Relaxed structures: Hf15NbRh4Zn4

A second Nb atom was put on Hf sites at different distances from the first, in Nb-doped Hf4RhZn. All runs used one cell of 24 atoms, in which the atoms and the lattice relaxed.

Hf15NbRh4Zn4 (I4mm), relaxed in r2SCAN:
{"group": "I4mm", "cell": {"a": 6.501, "c": 21.479}, "sites": [["Hf", "2a", 0, 0, 0.175], ["Hf", "2a", 0, 0, 0.6742], ["Hf", "2a", 0, 0, 0.825], ["Hf", "4b", 0, 0.5, 0.1742], ["Hf", "4b", 0, 0.5, 0.325], ["Hf", "8c", 0.2489, 0.2489, 0.4185], ["Hf", "8c", 0.2496, 0.2496, 0.0804], ["Nb", "2a", 0, 0, 0.3297], ["Rh", "8c", 0.2478, 0.2478, 0.2513], ["Zn", "2a", 0, 0, 0.5001], ["Zn", "2a", 0, 0, 0.9986], ["Zn", "4b", 0, 0.5, 0.4993]]}

Hf15NbRh4Zn4 (I4mm), relaxed in PBEsol:
{"group": "I4mm", "cell": {"a": 6.459, "c": 21.243}, "sites": [["Hf", "2a", 0, 0, 0.1749], ["Hf", "2a", 0, 0, 0.674], ["Hf", "2a", 0, 0, 0.8253], ["Hf", "4b", 0, 0.5, 0.1741], ["Hf", "4b", 0, 0.5, 0.3252], ["Hf", "8c", 0.2486, 0.2486, 0.4187], ["Hf", "8c", 0.2494, 0.2494, 0.0801], ["Nb", "2a", 0, 0, 0.3293], ["Rh", "8c", 0.2479, 0.2479, 0.2512], ["Zn", "2a", 0, 0, 0.5006], ["Zn", "2a", 0, 0, 0.9984], ["Zn", "4b", 0, 0.5, 0.4993]]}

Hf15NbRh4Zn4 (I4mm), relaxed in r2SCAN+rVV10:
{"group": "I4mm", "cell": {"a": 6.48, "c": 21.373}, "sites": [["Hf", "2a", 0, 0, 0.1748], ["Hf", "2a", 0, 0, 0.6741], ["Hf", "2a", 0, 0, 0.8251], ["Hf", "4b", 0, 0.5, 0.1741], ["Hf", "4b", 0, 0.5, 0.3251], ["Hf", "8c", 0.249, 0.249, 0.4187], ["Hf", "8c", 0.2496, 0.2496, 0.0802], ["Nb", "2a", 0, 0, 0.3297], ["Rh", "8c", 0.2479, 0.2479, 0.2512], ["Zn", "2a", 0, 0, 0.5002], ["Zn", "2a", 0, 0, 0.9986], ["Zn", "4b", 0, 0.5, 0.4993]]}

Hf7NbRh2Zn2 (Cm), close pair, relaxed in r2SCAN:
{"group": "Cm", "cell": {"a": 9.188, "b": 9.193, "c": 11.6, "beta": 113.27}, "sites": [["Hf", "2a", 0.17, 0, 0.3413], ["Hf", "2a", 0.174, 0.5, 0.8499], ["Hf", "2a", 0.1746, 0, 0.8481], ["Hf", "2a", 0.3257, 0, 0.1521], ["Hf", "2a", 0.329, 0, 0.6565], ["Hf", "2a", 0.3299, 0.5, 0.6609], ["Hf", "4b", 0.076, 0.249, 0.152], ["Hf", "4b", 0.0796, 0.2505, 0.6592], ["Hf", "4b", 0.4196, 0.2504, 0.3398], ["Hf", "4b", 0.4239, 0.2492, 0.8481], ["Nb", "2a", 0.1673, 0.5, 0.3301], ["Nb", "2a", 0.3304, 0.5, 0.1623], ["Rh", "2a", 0.0041, 0.5, 0.0045], ["Rh", "2a", 0.4991, 0.5, 0.0026], ["Rh", "4b", 0.2529, 0.2526, 0.0059], ["Zn", "2a", 0.0054, 0.5, 0.4938], ["Zn", "2a", 0.4916, 0.5, 0.497], ["Zn", "4b", 0.2475, 0.2578, 0.4955]]}

Hf7NbRh2Zn2 (Cm), close pair, relaxed in PBEsol:
{"group": "Cm", "cell": {"a": 9.132, "b": 9.137, "c": 11.475, "beta": 113.41}, "sites": [["Hf", "2a", 0.1699, 0, 0.3415], ["Hf", "2a", 0.1738, 0.5, 0.8497], ["Hf", "2a", 0.1746, 0, 0.8478], ["Hf", "2a", 0.3261, 0, 0.1527], ["Hf", "2a", 0.3285, 0, 0.6556], ["Hf", "2a", 0.33, 0.5, 0.6609], ["Hf", "4b", 0.0762, 0.2492, 0.1525], ["Hf", "4b", 0.0794, 0.2506, 0.659], ["Hf", "4b", 0.4198, 0.2507, 0.34], ["Hf", "4b", 0.4239, 0.2491, 0.848], ["Nb", "2a", 0.1676, 0.5, 0.3305], ["Nb", "2a", 0.3301, 0.5, 0.1617], ["Rh", "2a", 0.0044, 0.5, 0.0047], ["Rh", "2a", 0.4989, 0.5, 0.0025], ["Rh", "4b", 0.2527, 0.2525, 0.0056], ["Zn", "2a", 0.0055, 0.5, 0.4935], ["Zn", "2a", 0.4914, 0.5, 0.4975], ["Zn", "4b", 0.2475, 0.2581, 0.4955]]}

Hf7NbRh2Zn2 (P4mm), middle pair, relaxed in r2SCAN:
{"group": "P4mm", "cell": {"a": 4.59, "c": 10.691}, "sites": [["Hf", "1a", 0, 0, 0.8499], ["Hf", "1b", 0.5, 0.5, 0.149], ["Hf", "1b", 0.5, 0.5, 0.8483], ["Hf", "2c", 0, 0.5, 0.3359], ["Hf", "2c", 0, 0.5, 0.6599], ["Nb", "1a", 0, 0, 0.1582], ["Rh", "2c", 0, 0.5, 0.0043], ["Zn", "1a", 0, 0, 0.4973], ["Zn", "1b", 0.5, 0.5, 0.4972]]}

Hf7NbRh2Zn2 (P4mm), middle pair, relaxed in PBEsol:
{"group": "P4mm", "cell": {"a": 4.562, "c": 10.564}, "sites": [["Hf", "1a", 0, 0, 0.1505], ["Hf", "1b", 0.5, 0.5, 0.1518], ["Hf", "1b", 0.5, 0.5, 0.8505], ["Hf", "2c", 0, 0.5, 0.3405], ["Hf", "2c", 0, 0.5, 0.6638], ["Nb", "1a", 0, 0, 0.8424], ["Rh", "2c", 0, 0.5, 0.9957], ["Zn", "1a", 0, 0, 0.5022], ["Zn", "1b", 0.5, 0.5, 0.5025]]}

Hf7NbRh2Zn2 (I4/mmm), far pair, relaxed in r2SCAN:
{"group": "I4/mmm", "cell": {"a": 6.496, "c": 21.341}, "sites": [["Hf", "4e", 0, 0, 0.1757], ["Hf", "8g", 0, 0.5, 0.1749], ["Hf", "16m", 0.2493, 0.2493, 0.419], ["Nb", "4e", 0, 0, 0.3297], ["Rh", "8f", 0.25, 0.25, 0.25], ["Zn", "2a", 0, 0, 0], ["Zn", "2b", 0, 0, 0.5], ["Zn", "4c", 0, 0.5, 0]]}

Hf7NbRh2Zn2 (I4/mmm), far pair, relaxed in PBEsol:
{"group": "I4/mmm", "cell": {"a": 6.457, "c": 21.089}, "sites": [["Hf", "4e", 0, 0, 0.1756], ["Hf", "8g", 0, 0.5, 0.1748], ["Hf", "16m", 0.2492, 0.2492, 0.4191], ["Nb", "4e", 0, 0, 0.3295], ["Rh", "8f", 0.25, 0.25, 0.25], ["Zn", "2a", 0, 0, 0], ["Zn", "2b", 0, 0, 0.5], ["Zn", "4c", 0, 0.5, 0]]}

Hf7NbRh2Zn2 (I4/mmm), far pair, relaxed in r2SCAN+rVV10:
{"group": "I4/mmm", "cell": {"a": 6.477, "c": 21.232}, "sites": [["Hf", "4e", 0, 0, 0.1756], ["Hf", "8g", 0, 0.5, 0.1748], ["Hf", "16m", 0.2494, 0.2494, 0.4192], ["Nb", "4e", 0, 0, 0.3297], ["Rh", "8f", 0.25, 0.25, 0.25], ["Zn", "2a", 0, 0, 0], ["Zn", "2b", 0, 0, 0.5], ["Zn", "4c", 0, 0.5, 0]]}
